Relaxed surfaces of CsRbMgHg2Te4 (Ima2)

Miller indices refer to the conventional cell with roughly a = 15.4 Å, b = 12.8 Å, c = 6.6 Å. A slab's termination, or an adsorbate's site, needn't be the most stable one. Unless it was free, the lattice is the bulk crystal's, which may come from another functional.

A (010) slab (4 Cs, 8 Hg, 4 Mg, 4 Rb and 16 Te atoms), relaxed in r2SCAN+rVV10:
36
Lattice="6.8476 0 0 0 15.6809 0 0 0 26.9115" pbc="T T F"
Cs 1.586 3.92 8.592
Te 1.94 9.634 8.704
Te 1.94 13.887 8.704
Rb 5.551 11.761 8.753
Te 5.026 1.862 8.889
Te 5.026 5.978 8.889
Hg 0.036 -0.001 8.972
Hg 0.036 7.841 8.972
Mg 3.456 7.854 10.255
Mg 3.456 15.668 10.255
Te 4.982 9.591 11.834
Te 4.982 13.93 11.834
Te 1.963 1.702 11.935
Te 1.963 6.138 11.935
Cs 1.557 11.761 11.929
Rb 5.475 3.92 11.963
Hg 6.781 0.064 12.764
Hg 6.781 7.776 12.764
Hg 3.358 0.064 14.147
Hg 3.358 7.776 14.147
Rb 2.051 3.92 14.948
Te 5.386 1.702 14.976
Te 5.386 6.138 14.976
Cs 4.98 11.761 14.983
Te 1.558 9.591 15.077
Te 1.558 13.93 15.077
Mg 0.032 7.854 16.657
Mg 0.032 15.668 16.657
Hg 3.46 -0.001 17.94
Hg 3.46 7.841 17.94
Te 1.602 1.862 18.023
Te 1.602 5.978 18.023
Te 5.363 9.634 18.208
Rb 2.127 11.761 18.159
Te 5.363 13.887 18.208
Cs 5.01 3.92 18.319

A (110) slab (4 Cs, 8 Hg, 4 Mg, 4 Rb and 16 Te atoms), relaxed in r2SCAN+rVV10 with the first 20 atoms held:
36
Lattice="6.8476 0 0 3.4238 10.0105 0 0 0 35.6655" pbc="T T F"
Te 1.56 0.508 12.761
Te 5.427 5.855 12.974
Hg 3.338 7.428 13.622
Cs 4.989 2.115 14.116
Mg 6.894 6.141 15.35
Te 8.408 8.482 15.326
Te 1.56 3.8 15.374
Cs 1.566 0.156 16.584
Hg 3.338 4.854 17.078
Te 5.427 6.427 17.726
Te 4.984 1.764 17.939
Hg 6.762 3.662 18.579
Rb 8.982 8.235 19.017
Te 2.003 4.65 19.964
Mg 3.47 2.271 20.225
Te 5.427 9.903 20.485
Rb 5.558 6.318 21.433
Hg 6.762 0.88 21.87
Te 4.984 2.779 22.51
Te 8.851 8.126 22.723
Te 4.978 9.661 8.114
Hg 3.531 0.949 9.234
Rb 5.606 6.318 9.311
Te 5.38 2.531 10.288
Mg 0.064 0.131 10.399
Te 8.882 7.703 10.741
Rb 2.126 4.049 11.704
Hg 6.801 8.6 12.242
Hg 6.769 9.767 23.298
Cs 1.584 4.355 23.829
Te 1.54 0.698 25.064
Te 5.031 5.981 25.068
Mg 3.46 8.323 25.168
Cs 4.91 2.111 26.348
Hg 6.843 7.49 26.277
Te 8.872 8.566 27.518

A (130) slab (6 Cs, 12 Hg, 6 Mg, 6 Rb and 24 Te atoms), relaxed in r2SCAN+rVV10 with the first 22 atoms held:
54
Lattice="6.8476 0 0 3.4238 24.3309 0 0 0 30.5723" pbc="T T F"
Rb 2.134 14.152 12.809
Te 4.984 3.727 13.34
Te 5.427 16.268 13.487
Cs 1.566 5.775 13.818
Hg 6.762 9.787 14.241
Te 8.408 19.724 14.185
Mg 3.47 1.592 14.3
Te 4.984 7.791 14.416
Hg 3.338 17.728 14.36
Cs 4.989 21.74 14.782
Te 2.003 11.247 15.114
Te 8.408 23.788 15.26
Rb 5.558 13.363 15.791
Te 8.851 15.537 16.249
Hg 6.762 17.238 16.212
Mg 3.47 9.172 16.306
Hg 6.762 1.105 16.4
Te 2.003 2.806 16.363
Rb 5.558 4.98 16.821
Te 4.984 18.886 17.351
Te 2.003 7.096 17.498
Cs 8.413 20.934 17.829
Te 5.456 9.552 8.116
Hg 3.44 11.05 8.831
Te 8.489 12.888 9.433
Cs 5.051 14.882 9.61
Mg 6.895 10.72 10.168
Te 8.45 16.916 10.426
Cs 4.894 6.841 10.639
Hg 3.48 18.691 10.896
Te 5.395 20.472 11.14
Te 1.506 8.576 11.291
Rb 9.038 22.499 11.713
Te 1.982 0.332 12.251
Te 5.425 11.899 12.326
Mg 6.889 18.365 12.257
Hg 3.307 10.24 12.382
Hg 6.886 1.954 12.909
Hg 6.878 8.822 17.725
Te 5.004 10.591 18.193
Hg 3.421 0.589 18.266
Mg 3.439 16.777 18.36
Te 4.939 23.057 18.423
Cs 8.436 12.611 18.954
Te 5.454 2.139 19.121
Te 5.002 14.605 19.232
Hg 6.849 16.42 19.701
Rb 2.189 3.917 19.871
Te 8.79 18.05 20.368
Mg 0.044 0.05 20.455
Rb 5.562 20.28 20.928
Te 8.753 22.272 21.416
Hg 6.927 24.132 21.826
Te 1.524 1.439 22.34
